Relaxed crystal structures

CuMn2O5 (C2/c), relaxed in r2SCAN+U:
{"group": "C2/c", "cell": {"a": 10.372, "b": 4.804, "c": 6.82, "beta": 114.51}, "sites": [["Cu", "4a", 0, 0, 0], ["Mn", "8f", 0.1855, 0.4991, 0.3822], ["O", "4e", 0, 0.339, 0.25], ["O", "8f", 0.1345, 0.1622, 0.9398], ["O", "8f", 0.1979, 0.3176, 0.6338]]}

Cu3VO4 (Cm), no spin, relaxed in r2SCAN+U:
{"group": "Cm", "cell": {"a": 6.601, "b": 6.248, "c": 5.326, "beta": 122.97}, "sites": [["Cu", "2a", 0, 0, 0], ["Cu", "4b", 0.0065, 0.216, 0.5597], ["V", "2a", 0.5518, 0, 0.0737], ["O", "2a", 0.2392, 0, 0.8664], ["O", "2a", 0.6463, 0, 0.8254], ["O", "4b", 0.1506, 0.2695, 0.293]]}

Gd3CuO6 (Ia-3), relaxed in r2SCAN+U:
{"group": "Ia-3", "cell": {"a": 10.461}, "sites": [["Cu", "8b", 0.25, 0.25, 0.25], ["Gd", "24d", 0.9636, 0, 0.25], ["O", "48e", 0.3831, 0.1604, 0.3759]]}
